Relaxed structures from a DFT study of a vacancy of Mo in free-standing monolayer 2H-MoTe2

They can include metastable forms and reference structures, such as a clean host or a free molecule. Learned potentials proposed many of the starting structures, and made any amorphous part.

A slab (Mo35Te72, charge -1, net moment 1 μB), relaxed in r2SCAN+rVV10:
107
Lattice="21.2375 0 0 -10.6187 18.3922 0 0 0 20" pbc="T T F"
Te 7.089 2.045 8.21
Te 10.629 2.046 8.205
Te 14.179 2.031 8.214
Te 17.746 2.022 8.235
Te 3.551 2.055 8.192
Te -1.752 5.141 8.173
Te 1.778 5.137 8.19
Te 5.316 5.118 8.212
Te 8.861 5.113 8.206
Te 12.406 5.108 8.211
Te 15.952 5.103 8.211
Te -3.534 8.182 8.206
Te 0.004 8.185 8.212
Te 3.54 8.183 8.2
Te 7.085 8.178 8.205
Te 10.628 8.183 8.211
Te 14.168 8.176 8.203
Te -5.305 11.244 8.207
Te -1.77 11.245 8.2
Te 1.76 11.24 8.2
Te 5.296 11.228 8.205
Te 8.845 11.251 8.213
Te 12.396 11.254 8.21
Te -7.056 14.31 8.17
Te -3.539 14.31 8.212
Te -0.008 14.302 8.2
Te 3.52 14.294 8.214
Te 7.024 14.273 8.158
Te 10.619 14.333 8.229
Te 5.268 17.335 8.163
Te -5.304 17.37 8.193
Te -1.768 17.371 8.201
Te 1.758 17.367 8.205
Te 0.038 2.041 8.254
Te -8.898 17.421 8.282
Te 8.855 17.351 8.321
Mo 3.594 0.03 10
Mo 10.614 0.003 9.999
Mo 1.834 3.126 9.998
Mo 5.316 3.068 9.999
Mo 8.862 3.07 9.999
Mo 12.401 3.057 10
Mo 15.947 3.061 10
Mo -1.733 3.158 9.999
Mo -3.514 6.142 10
Mo 0.003 6.137 10
Mo 7.092 6.137 10
Mo 10.631 6.133 10
Mo 14.178 6.135 10
Mo 3.541 6.155 10
Mo -5.306 9.199 10
Mo -1.769 9.211 10
Mo 1.776 9.207 10
Mo 5.309 9.19 10
Mo 8.848 9.202 10
Mo 12.405 9.203 10
Mo 3.525 12.246 10
Mo -7.063 12.282 9.999
Mo -3.533 12.261 9.999
Mo -0.005 12.263 10
Mo 7.049 12.264 10
Mo 10.622 12.263 10
Mo 8.735 15.224 10.001
Mo -8.77 15.299 10.001
Mo -5.318 15.333 9.999
Mo -1.763 15.331 9.999
Mo 1.748 15.324 9.999
Mo 5.3 15.317 10
Mo 6.964 18.329 10
Mo -3.53 18.385 9.999
Mo 3.536 18.363 10
Te 0.039 2.034 11.741
Te 8.853 17.349 11.679
Te -8.893 17.42 11.724
Te 7.088 2.044 11.788
Te 10.629 2.046 11.794
Te 14.179 2.031 11.786
Te 17.747 2.022 11.765
Te 3.551 2.055 11.805
Te -1.752 5.14 11.827
Te 1.778 5.135 11.809
Te 5.316 5.117 11.787
Te 8.861 5.113 11.793
Te 12.406 5.108 11.788
Te 15.951 5.104 11.789
Te -3.534 8.182 11.794
Te 0.004 8.185 11.788
Te 3.54 8.183 11.8
Te 7.085 8.177 11.794
Te 10.628 8.183 11.788
Te 14.168 8.176 11.796
Te -5.305 11.244 11.792
Te -1.77 11.245 11.799
Te 1.76 11.241 11.799
Te 5.296 11.228 11.795
Te 8.845 11.251 11.787
Te 12.397 11.254 11.789
Te -7.055 14.31 11.829
Te -3.538 14.31 11.786
Te -0.008 14.302 11.799
Te 3.52 14.295 11.785
Te 7.023 14.272 11.842
Te 10.62 14.332 11.772
Te 5.268 17.335 11.836
Te -5.303 17.37 11.806
Te -1.768 17.371 11.797
Te 1.757 17.366 11.794

A slab (Mo35Te72, charge -1, net moment 3 μB), relaxed in HSE06:
107
Lattice="21.0747 0 0 -10.5374 18.2512 0 0 0 20" pbc="T T F"
Te 6.956 14.148 8.12
Te -6.958 14.151 8.119
Te 3.476 2.024 8.229
Te 7.008 2.011 8.222
Te 10.539 2.023 8.212
Te 14.071 2.01 8.223
Te 17.604 2.022 8.23
Te 5.253 5.072 8.225
Te 8.777 5.057 8.217
Te 12.302 5.056 8.217
Te 15.825 5.07 8.225
Te -1.754 5.158 8.165
Te 1.757 5.161 8.164
Te -3.513 8.138 8.206
Te 3.514 8.139 8.206
Te 7.022 8.101 8.206
Te 10.538 8.104 8.226
Te 14.055 8.1 8.207
Te 0 8.152 8.222
Te -5.26 11.145 8.219
Te 5.26 11.144 8.22
Te 8.768 11.143 8.216
Te 12.307 11.144 8.216
Te -1.751 11.169 8.203
Te 1.75 11.169 8.203
Te -3.501 14.194 8.224
Te 0 14.198 8.208
Te 3.5 14.193 8.224
Te -5.274 17.2 8.181
Te -1.757 17.238 8.214
Te 1.759 17.237 8.214
Te 5.275 17.199 8.183
Te 0.005 2.107 8.329
Te 10.537 14.192 8.282
Te -8.922 17.215 8.406
Te 8.914 17.206 8.396
Mo 10.538 0.001 10
Mo 5.256 3.038 9.999
Mo 8.779 3.025 10
Mo 12.3 3.025 10
Mo 15.824 3.036 10
Mo -1.777 3.214 9.999
Mo 1.784 3.218 9.999
Mo -3.49 6.127 10
Mo 0.002 6.118 10
Mo 3.493 6.128 10
Mo 7.022 6.084 10
Mo 10.539 6.066 10
Mo 14.056 6.083 10
Mo 5.273 9.116 10.001
Mo 8.761 9.116 10.001
Mo 12.316 9.116 10.001
Mo 15.803 9.116 10
Mo -1.767 9.159 10
Mo 1.767 9.159 10
Mo 10.537 12.108 10
Mo -7.005 12.183 10
Mo -3.497 12.16 10
Mo 0 12.174 10
Mo 3.497 12.16 10.001
Mo 7.005 12.18 10.001
Mo -8.586 15.056 10
Mo 8.584 15.056 10
Mo -5.288 15.182 10
Mo -1.742 15.214 10
Mo 1.742 15.213 10
Mo 5.286 15.179 10
Mo -6.953 18.215 9.999
Mo -3.529 18.218 9.999
Mo 3.53 18.218 10
Mo 6.958 18.211 9.999
Te -8.919 17.214 11.596
Te 8.917 17.208 11.599
Te 0.004 2.106 11.668
Te 10.537 14.192 11.718
Te 3.476 2.025 11.769
Te 7.007 2.011 11.777
Te 10.539 2.023 11.789
Te 14.071 2.01 11.777
Te 17.605 2.022 11.769
Te 5.253 5.071 11.775
Te 8.776 5.056 11.783
Te 12.302 5.056 11.784
Te 15.825 5.069 11.775
Te -1.753 5.158 11.833
Te 1.757 5.159 11.835
Te -3.513 8.137 11.794
Te 3.514 8.138 11.794
Te 7.022 8.1 11.794
Te 10.539 8.104 11.775
Te 14.055 8.1 11.794
Te 0 8.151 11.777
Te -5.26 11.145 11.781
Te 5.26 11.144 11.782
Te 8.768 11.143 11.786
Te 12.308 11.144 11.785
Te -1.751 11.169 11.797
Te 1.75 11.169 11.798
Te -3.501 14.194 11.776
Te 0 14.199 11.793
Te 3.501 14.193 11.777
Te -5.274 17.201 11.818
Te -1.757 17.238 11.786
Te 1.758 17.238 11.787
Te 5.276 17.2 11.817
Te 6.957 14.148 11.88
Te -6.958 14.151 11.881

A slab (Mo35Te72, charge -1, net moment 5 μB), relaxed in HSE06:
107
Lattice="21.0747 0 0 -10.5374 18.2512 0 0 0 20" pbc="T T F"
Te 3.497 2.02 8.225
Te 7.022 2.019 8.22
Te 10.538 2.027 8.213
Te 14.054 2.019 8.22
Te 17.578 2.02 8.224
Te -1.75 5.106 8.182
Te 1.751 5.105 8.182
Te 5.259 5.071 8.22
Te 8.779 5.068 8.217
Te 12.297 5.069 8.217
Te 15.817 5.072 8.221
Te -3.511 8.122 8.211
Te 0 8.122 8.221
Te 3.512 8.122 8.21
Te 7.025 8.112 8.212
Te 10.538 8.115 8.216
Te 14.051 8.112 8.213
Te -5.259 11.149 8.211
Te 5.26 11.149 8.209
Te -1.752 11.156 8.208
Te 1.752 11.156 8.208
Te 8.776 11.161 8.219
Te 12.301 11.161 8.22
Te -6.99 14.183 8.182
Te -3.503 14.191 8.222
Te 0 14.191 8.208
Te 3.504 14.191 8.22
Te 6.993 14.184 8.181
Te 10.538 14.213 8.224
Te -5.241 17.215 8.183
Te -1.747 17.232 8.21
Te 1.749 17.232 8.21
Te 5.243 17.216 8.182
Te 0.001 2.017 8.304
Te -8.791 17.243 8.302
Te 8.797 17.247 8.305
Mo 10.538 -0.001 10
Mo 5.266 3.04 10.001
Mo 8.783 3.038 10
Mo 12.293 3.037 10
Mo 15.81 3.04 10
Mo -1.785 3.14 10
Mo 1.786 3.141 10.001
Mo -3.497 6.105 10.001
Mo 0.001 6.086 10.001
Mo 3.498 6.104 10
Mo 7.022 6.088 10
Mo 10.538 6.084 10
Mo 14.054 6.088 10.001
Mo -5.268 9.126 10.001
Mo -1.761 9.139 10
Mo 1.762 9.139 10
Mo 5.269 9.126 9.999
Mo 8.777 9.127 10
Mo 12.299 9.127 10
Mo -7 12.171 10
Mo -3.503 12.157 10
Mo 0 12.168 10
Mo 3.504 12.157 9.999
Mo 7.001 12.17 9.999
Mo 10.538 12.172 9.999
Mo -8.71 15.135 10
Mo 8.712 15.136 10
Mo -5.266 15.208 10.001
Mo -1.742 15.208 10
Mo 1.743 15.208 10
Mo 5.267 15.209 9.999
Mo -6.926 18.228 10
Mo -3.501 18.229 10.001
Mo 3.503 18.229 10
Mo 6.927 18.228 10
Te 0 2.015 11.696
Te -8.793 17.244 11.697
Te 8.792 17.242 11.699
Te 3.498 2.019 11.776
Te 7.022 2.019 11.781
Te 10.538 2.027 11.788
Te 14.054 2.019 11.78
Te 17.578 2.019 11.776
Te -1.75 5.105 11.818
Te 1.751 5.106 11.819
Te 5.259 5.072 11.78
Te 8.779 5.069 11.784
Te 12.297 5.068 11.784
Te 15.816 5.072 11.781
Te -3.511 8.122 11.791
Te 0.001 8.122 11.779
Te 3.513 8.122 11.79
Te 7.025 8.113 11.787
Te 10.538 8.115 11.784
Te 14.051 8.113 11.788
Te -5.259 11.149 11.79
Te 5.26 11.15 11.789
Te -1.751 11.156 11.792
Te 1.753 11.156 11.792
Te 8.775 11.162 11.779
Te 12.3 11.162 11.78
Te -6.991 14.183 11.818
Te -3.503 14.191 11.779
Te 0.001 14.191 11.792
Te 3.505 14.191 11.778
Te 6.992 14.183 11.817
Te 10.538 14.213 11.775
Te -5.241 17.215 11.818
Te -1.747 17.232 11.79
Te 1.749 17.232 11.79
Te 5.242 17.215 11.817

A slab (Mo35Te72, charge -1, net moment 1 μB), relaxed in HSE06:
107
Lattice="21.0747 0 0 -10.5374 18.2512 0 0 0 20" pbc="T T F"
Te -5.228 17.224 8.147
Te 7.049 2.026 8.226
Te 10.556 2.031 8.208
Te 14.07 2.009 8.222
Te 17.609 1.99 8.246
Te 3.558 2.067 8.225
Te -1.711 5.071 8.181
Te 1.774 5.133 8.157
Te 5.284 5.099 8.218
Te 8.799 5.078 8.219
Te 12.318 5.069 8.222
Te 15.838 5.055 8.221
Te -3.507 8.102 8.222
Te 0 8.118 8.221
Te 3.515 8.126 8.211
Te 7.036 8.123 8.21
Te 10.551 8.126 8.22
Te 14.06 8.111 8.208
Te 1.733 11.148 8.207
Te 5.24 11.135 8.208
Te -5.274 11.157 8.218
Te -1.765 11.151 8.205
Te 8.767 11.167 8.222
Te 12.299 11.178 8.225
Te 6.93 14.14 8.158
Te -7.005 14.222 8.161
Te -3.52 14.199 8.234
Te -0.02 14.184 8.204
Te 3.469 14.171 8.221
Te 10.516 14.227 8.243
Te -1.749 17.237 8.21
Te 1.732 17.225 8.213
Te 5.192 17.183 8.162
Te 8.713 17.176 8.334
Te 0.111 1.913 8.379
Te -8.856 17.372 8.405
Mo 3.71 0.017 10
Mo 10.533 0.008 10.001
Mo 8.814 3.042 10.001
Mo 12.311 3.031 10.001
Mo 15.824 3.028 10.001
Mo -1.704 3.105 10.001
Mo 5.314 3.08 10
Mo 1.836 3.207 10
Mo -3.467 6.065 10.001
Mo 0.025 6.083 10.001
Mo 3.506 6.113 10.001
Mo 7.042 6.107 10.001
Mo 10.558 6.093 10.001
Mo 14.08 6.089 10.001
Mo -1.759 9.136 10.001
Mo 1.757 9.136 10.001
Mo 5.271 9.122 10.001
Mo 8.782 9.136 10.001
Mo 12.316 9.135 10
Mo 15.803 9.122 10.001
Mo 3.483 12.141 10.001
Mo -7.011 12.216 10
Mo -3.512 12.154 10
Mo -0.018 12.164 10.001
Mo 6.971 12.159 10.001
Mo 10.528 12.17 10
Mo 8.612 15.081 10.001
Mo -8.695 15.158 10
Mo -5.295 15.241 10
Mo -1.745 15.214 10
Mo 1.717 15.196 10.001
Mo 5.23 15.184 10.001
Mo -3.509 18.22 10
Mo 3.495 18.212 10.001
Mo 6.859 18.165 10.002
Te 0.112 1.912 11.622
Te -8.857 17.372 11.593
Te 8.711 17.175 11.67
Te 7.049 2.025 11.775
Te 10.556 2.031 11.793
Te 14.069 2.009 11.78
Te 17.609 1.99 11.757
Te 3.558 2.066 11.775
Te -1.711 5.071 11.821
Te 1.774 5.132 11.844
Te 5.284 5.098 11.784
Te 8.799 5.078 11.782
Te 12.318 5.069 11.78
Te 15.838 5.055 11.781
Te -3.507 8.102 11.78
Te 0 8.118 11.78
Te 3.515 8.126 11.791
Te 7.036 8.123 11.792
Te 10.551 8.126 11.781
Te 14.06 8.112 11.793
Te 1.732 11.148 11.795
Te 5.24 11.135 11.794
Te -5.274 11.158 11.783
Te -1.765 11.152 11.796
Te 8.768 11.167 11.78
Te 12.3 11.178 11.776
Te 6.93 14.14 11.845
Te -7.005 14.223 11.839
Te -3.521 14.2 11.766
Te -0.02 14.184 11.798
Te 3.469 14.171 11.781
Te 10.518 14.227 11.757
Te -1.749 17.237 11.79
Te 1.731 17.225 11.788
Te 5.191 17.183 11.841
Te -5.229 17.224 11.853

A slab (Mo35Te72, charge -1, net moment 1 μB), relaxed in HSE06:
107
Lattice="21.0747 0 0 -10.5374 18.2512 0 0 0 20" pbc="T T F"
Te -6.953 14.16 8.142
Te 6.931 14.155 8.111
Te 5.201 17.181 8.12
Te 3.525 2.027 8.201
Te 7.03 2.018 8.226
Te 10.539 2.027 8.21
Te 14.059 2.006 8.225
Te -1.752 5.143 8.153
Te 1.749 5.107 8.192
Te 5.26 5.075 8.225
Te 8.781 5.069 8.215
Te 12.298 5.064 8.223
Te 15.814 5.072 8.218
Te -3.514 8.123 8.216
Te 0.001 8.129 8.222
Te 3.508 8.122 8.205
Te 7.023 8.109 8.21
Te 10.535 8.12 8.224
Te 14.048 8.11 8.206
Te -5.259 11.145 8.219
Te 5.25 11.133 8.213
Te -1.751 11.155 8.205
Te 1.745 11.151 8.205
Te 8.763 11.17 8.226
Te 12.301 11.16 8.216
Te -3.491 14.187 8.221
Te -0.004 14.184 8.204
Te 3.488 14.181 8.236
Te -5.23 17.212 8.194
Te -1.743 17.228 8.206
Te 1.737 17.232 8.214
Te -0.005 2.034 8.322
Te 17.605 2.029 8.261
Te 10.556 14.232 8.272
Te -8.774 17.236 8.327
Te 8.875 17.276 8.573
Mo 3.625 0.01 10
Mo 10.532 0.003 10.001
Mo 5.27 3.04 10.001
Mo 8.792 3.042 10.001
Mo 12.295 3.024 10.001
Mo 1.833 3.129 10
Mo 15.8 3.051 10
Mo -1.731 3.226 10
Mo -3.492 6.097 10.001
Mo -0.027 6.097 10.001
Mo 3.496 6.119 10.001
Mo 7.028 6.09 10.001
Mo 10.536 6.083 10.001
Mo 14.058 6.093 10.001
Mo -1.759 9.145 10.001
Mo 1.763 9.14 10.001
Mo 5.264 9.113 10.001
Mo 8.762 9.133 10.001
Mo 12.308 9.129 10.001
Mo 15.797 9.118 10.001
Mo 3.494 12.138 10.001
Mo 10.543 12.149 10
Mo -7.004 12.181 10.001
Mo -3.495 12.156 10.001
Mo -0.003 12.165 10.002
Mo 6.974 12.191 10.001
Mo 8.567 14.994 9.999
Mo -8.59 15.128 10
Mo -5.261 15.181 10.001
Mo -1.735 15.206 10.001
Mo 1.724 15.207 10.001
Mo 5.273 15.211 10
Mo -3.485 18.22 10.001
Mo 3.516 18.201 10.001
Mo 6.76 18.185 9.999
Te 8.877 17.277 11.423
Te -0.005 2.033 11.676
Te 17.605 2.028 11.738
Te 10.555 14.232 11.728
Te -8.773 17.236 11.673
Te 3.524 2.026 11.799
Te 7.029 2.018 11.776
Te 10.539 2.028 11.793
Te 14.06 2.006 11.776
Te -1.753 5.142 11.848
Te 1.749 5.106 11.808
Te 5.26 5.075 11.776
Te 8.781 5.069 11.787
Te 12.299 5.064 11.78
Te 15.814 5.072 11.784
Te -3.514 8.123 11.786
Te 0.001 8.129 11.781
Te 3.509 8.121 11.797
Te 7.023 8.109 11.793
Te 10.535 8.12 11.778
Te 14.048 8.11 11.796
Te -5.26 11.145 11.783
Te 5.25 11.134 11.789
Te -1.752 11.155 11.798
Te 1.745 11.151 11.798
Te 8.764 11.171 11.775
Te 12.301 11.16 11.785
Te -3.492 14.187 11.781
Te -0.004 14.185 11.799
Te 3.489 14.182 11.766
Te -5.231 17.212 11.807
Te -1.743 17.229 11.796
Te 1.738 17.232 11.788
Te -6.953 14.161 11.858
Te 6.932 14.156 11.889
Te 5.202 17.181 11.88

A slab (Mo35Te72, charge -2, net moment 2 μB), relaxed in r2SCAN+rVV10:
107
Lattice="21.2375 0 0 -10.6187 18.3922 0 0 0 20" pbc="T T F"
Te 6.988 14.232 8.131
Te -7.049 14.318 8.123
Te 7.088 2.038 8.222
Te 10.644 2.041 8.21
Te 14.208 2.022 8.215
Te 17.8 2.001 8.234
Te 3.557 2.079 8.196
Te -1.736 5.142 8.192
Te 5.32 5.13 8.217
Te 8.868 5.107 8.21
Te 12.419 5.099 8.213
Te 15.971 5.09 8.218
Te 1.797 5.186 8.172
Te -3.53 8.187 8.205
Te 0.002 8.201 8.214
Te 3.541 8.203 8.196
Te 7.087 8.178 8.207
Te 10.636 8.179 8.219
Te 14.175 8.168 8.204
Te -5.314 11.249 8.217
Te 1.75 11.248 8.201
Te 5.285 11.225 8.207
Te 8.841 11.241 8.207
Te -1.777 11.253 8.199
Te 12.398 11.258 8.215
Te -3.55 14.322 8.225
Te -0.015 14.306 8.202
Te 3.505 14.29 8.207
Te 5.297 17.322 8.193
Te -5.329 17.37 8.181
Te -1.772 17.375 8.203
Te 1.765 17.362 8.204
Te 0.101 2.097 8.267
Te 10.6 14.34 8.266
Te 8.837 17.251 8.254
Te -9.075 17.497 8.456
Mo 3.626 0.057 10.001
Mo 15.987 3.039 10
Mo -1.691 3.14 10.002
Mo 5.324 3.084 10.001
Mo 8.876 3.062 10.001
Mo 12.425 3.051 10
Mo 1.871 3.22 10.003
Mo 7.102 6.142 10.001
Mo 10.643 6.124 10.001
Mo 14.189 6.126 10.001
Mo -3.506 6.153 10.001
Mo 0.022 6.16 10.002
Mo 3.545 6.193 10.002
Mo -5.304 9.195 10.001
Mo -1.773 9.223 10.002
Mo 1.776 9.221 10.002
Mo 5.306 9.193 10.001
Mo 8.849 9.201 10.001
Mo 12.419 9.201 10.001
Mo 7.042 12.245 10
Mo 10.61 12.239 10
Mo -7.071 12.316 10
Mo -3.535 12.264 10.001
Mo -0.015 12.267 10.001
Mo 3.511 12.25 10.001
Mo -8.705 15.243 9.999
Mo 8.636 15.188 9.998
Mo -5.351 15.337 10
Mo -1.762 15.34 10.001
Mo 1.746 15.321 10
Mo 5.29 15.269 9.999
Mo 7.038 18.317 9.997
Mo -3.546 18.363 10.001
Mo 0.002 18.388 10
Mo 3.536 18.359 10
Te -9.075 17.498 11.543
Te 0.102 2.105 11.747
Te 10.599 14.342 11.731
Te 8.846 17.257 11.729
Te 7.089 2.038 11.78
Te 10.645 2.04 11.791
Te 14.208 2.021 11.785
Te 17.799 1.999 11.765
Te 3.558 2.078 11.808
Te -1.737 5.141 11.812
Te 5.32 5.13 11.786
Te 8.868 5.107 11.792
Te 12.419 5.099 11.789
Te 15.971 5.089 11.784
Te 1.798 5.187 11.832
Te -3.531 8.187 11.798
Te 0.002 8.201 11.79
Te 3.541 8.204 11.807
Te 7.087 8.178 11.795
Te 10.636 8.179 11.783
Te 14.175 8.168 11.798
Te -5.314 11.25 11.784
Te 1.751 11.249 11.802
Te 5.285 11.226 11.794
Te 8.841 11.242 11.793
Te -1.777 11.253 11.803
Te 12.398 11.259 11.786
Te -3.55 14.322 11.776
Te -0.014 14.306 11.8
Te 3.506 14.291 11.793
Te 5.299 17.322 11.804
Te -5.329 17.37 11.821
Te -1.771 17.375 11.798
Te 1.765 17.362 11.796
Te 6.989 14.234 11.867
Te -7.05 14.319 11.877

A slab (Mo35Te72, charge -2, net moment 4 μB), relaxed in r2SCAN+rVV10:
107
Lattice="21.2375 0 0 -10.6187 18.3922 0 0 0 20" pbc="T T F"
Te -7.01 14.28 8.141
Te 7.015 14.275 8.139
Te 3.515 2.037 8.219
Te 7.071 2.033 8.216
Te 10.623 2.043 8.209
Te 14.174 2.033 8.215
Te 17.731 2.038 8.215
Te 5.299 5.112 8.216
Te 8.848 5.109 8.211
Te 12.396 5.109 8.21
Te 15.945 5.112 8.216
Te -1.76 5.155 8.174
Te 1.769 5.155 8.173
Te -3.534 8.189 8.2
Te 0.003 8.192 8.213
Te 3.54 8.189 8.2
Te 7.081 8.179 8.205
Te 10.622 8.188 8.216
Te 14.163 8.18 8.205
Te -5.295 11.236 8.21
Te -1.76 11.244 8.198
Te 1.766 11.243 8.198
Te 5.3 11.235 8.209
Te 8.847 11.262 8.211
Te 12.397 11.263 8.211
Te -3.516 14.298 8.212
Te 0.003 14.299 8.201
Te 3.522 14.297 8.211
Te -5.28 17.341 8.18
Te 5.289 17.341 8.183
Te -1.758 17.366 8.202
Te 1.765 17.365 8.2
Te 0.005 2.034 8.312
Te 10.622 14.375 8.272
Te -8.86 17.365 8.31
Te 8.866 17.36 8.306
Mo 5.302 3.066 10
Mo 8.85 3.062 10
Mo 12.396 3.062 9.999
Mo 15.945 3.065 9.999
Mo -1.782 3.176 9.999
Mo 1.79 3.18 10
Mo 0.004 6.147 9.999
Mo 7.079 6.14 10
Mo 10.623 6.133 10
Mo 14.165 6.14 9.999
Mo -3.517 6.163 9.999
Mo 3.524 6.162 10
Mo -5.302 9.194 10
Mo -1.772 9.215 9.999
Mo 1.778 9.215 9.999
Mo 5.308 9.193 10
Mo 8.84 9.21 10
Mo 12.403 9.211 10
Mo -7.049 12.277 10
Mo -3.517 12.252 10
Mo 0.003 12.259 10
Mo 3.523 12.252 10
Mo 7.055 12.274 10
Mo 10.621 12.264 10
Mo -8.665 15.248 10.001
Mo 8.669 15.247 9.999
Mo -5.296 15.302 10.001
Mo -1.748 15.326 10
Mo 1.756 15.326 10
Mo 5.303 15.298 9.999
Mo -6.966 18.375 10.001
Mo -3.522 18.364 10
Mo 0.004 18.387 10
Mo 3.528 18.365 9.999
Mo 6.98 18.38 9.999
Te 0.005 2.033 11.687
Te 10.621 14.375 11.728
Te -8.86 17.364 11.693
Te 8.865 17.36 11.692
Te 3.515 2.037 11.782
Te 7.071 2.034 11.784
Te 10.623 2.043 11.79
Te 14.175 2.033 11.783
Te 17.731 2.038 11.783
Te 5.299 5.112 11.784
Te 8.848 5.109 11.789
Te 12.397 5.109 11.789
Te 15.945 5.112 11.782
Te -1.76 5.154 11.824
Te 1.768 5.156 11.826
Te -3.533 8.188 11.799
Te 0.003 8.192 11.786
Te 3.54 8.189 11.799
Te 7.081 8.179 11.795
Te 10.622 8.187 11.783
Te 14.163 8.179 11.794
Te -5.294 11.236 11.79
Te -1.759 11.243 11.802
Te 1.766 11.243 11.801
Te 5.3 11.235 11.79
Te 8.847 11.262 11.789
Te 12.397 11.263 11.789
Te -3.516 14.298 11.788
Te 0.004 14.299 11.798
Te 3.522 14.298 11.788
Te -5.28 17.341 11.821
Te 5.289 17.342 11.815
Te -1.758 17.366 11.798
Te 1.765 17.365 11.799
Te -7.009 14.279 11.861
Te 7.015 14.276 11.86

A slab (Mo35Te72, charge -2, net moment 6 μB), relaxed in r2SCAN+rVV10:
107
Lattice="21.2375 0 0 -10.6187 18.3922 0 0 0 20" pbc="T T F"
Te -1.755 5.184 8.15
Te 7.069 2.031 8.213
Te 10.621 2.045 8.205
Te 14.173 2.032 8.212
Te 5.293 5.107 8.213
Te 8.844 5.107 8.215
Te 12.398 5.107 8.215
Te 15.949 5.107 8.213
Te 1.76 5.183 8.15
Te -3.537 8.19 8.206
Te 0.002 8.206 8.212
Te 3.542 8.188 8.206
Te 7.081 8.176 8.204
Te 10.621 8.185 8.215
Te 14.161 8.177 8.204
Te -5.295 11.235 8.207
Te -1.76 11.245 8.196
Te 1.764 11.245 8.196
Te 5.299 11.233 8.206
Te 8.845 11.26 8.213
Te 12.397 11.261 8.213
Te -7.006 14.281 8.15
Te -3.51 14.291 8.211
Te 0.002 14.298 8.197
Te 3.514 14.291 8.21
Te 7.011 14.281 8.151
Te -5.25 17.325 8.152
Te 5.255 17.325 8.152
Te -1.756 17.366 8.207
Te 1.76 17.366 8.206
Te 0.002 2.049 8.311
Te 3.492 2.016 8.263
Te 17.75 2.016 8.263
Te 10.62 14.365 8.264
Te -8.841 17.368 8.307
Te 8.851 17.371 8.313
Mo 10.621 0.004 10
Mo 5.313 3.068 10.001
Mo 8.85 3.054 10
Mo 12.393 3.055 10
Mo 15.929 3.068 10
Mo -1.756 3.251 9.999
Mo 1.761 3.251 10.001
Mo 7.07 6.138 10
Mo 10.621 6.133 10
Mo 14.173 6.139 10
Mo -3.513 6.155 10
Mo 0.002 6.164 10
Mo 3.518 6.154 10
Mo -5.309 9.196 10
Mo -1.772 9.222 10
Mo 1.776 9.221 10
Mo 5.313 9.196 10
Mo 8.841 9.206 10
Mo 12.402 9.207 10
Mo -3.517 12.248 10
Mo 3.522 12.247 9.999
Mo -7.046 12.273 10
Mo 0.002 12.262 9.999
Mo 7.05 12.271 10
Mo 10.621 12.261 10
Mo -8.68 15.247 10
Mo 8.684 15.247 10.001
Mo -5.277 15.311 10
Mo -1.745 15.32 10
Mo 1.749 15.32 9.999
Mo 5.28 15.31 10
Mo -6.925 18.291 10
Mo 6.929 18.291 10.001
Mo -3.529 18.363 10
Mo 3.533 18.363 9.999
Te 0.002 2.047 11.688
Te 3.492 2.016 11.738
Te 17.751 2.016 11.737
Te 10.621 14.365 11.736
Te -8.848 17.372 11.688
Te 8.843 17.366 11.695
Te 7.069 2.031 11.788
Te 10.621 2.045 11.796
Te 14.173 2.031 11.787
Te 5.293 5.107 11.787
Te 8.844 5.107 11.786
Te 12.398 5.107 11.785
Te 15.95 5.107 11.787
Te -1.755 5.183 11.85
Te -3.537 8.189 11.793
Te 0.002 8.206 11.788
Te 3.542 8.189 11.794
Te 7.081 8.177 11.796
Te 10.621 8.185 11.785
Te 14.161 8.177 11.796
Te -5.295 11.235 11.793
Te -1.76 11.245 11.803
Te 1.764 11.245 11.803
Te 5.299 11.234 11.793
Te 8.844 11.26 11.787
Te 12.397 11.26 11.788
Te -7.007 14.282 11.85
Te -3.51 14.291 11.789
Te 0.002 14.298 11.802
Te 3.514 14.291 11.789
Te 7.01 14.279 11.849
Te -5.25 17.325 11.849
Te 5.253 17.324 11.848
Te -1.756 17.366 11.793
Te 1.76 17.365 11.793
Te 1.759 5.183 11.85
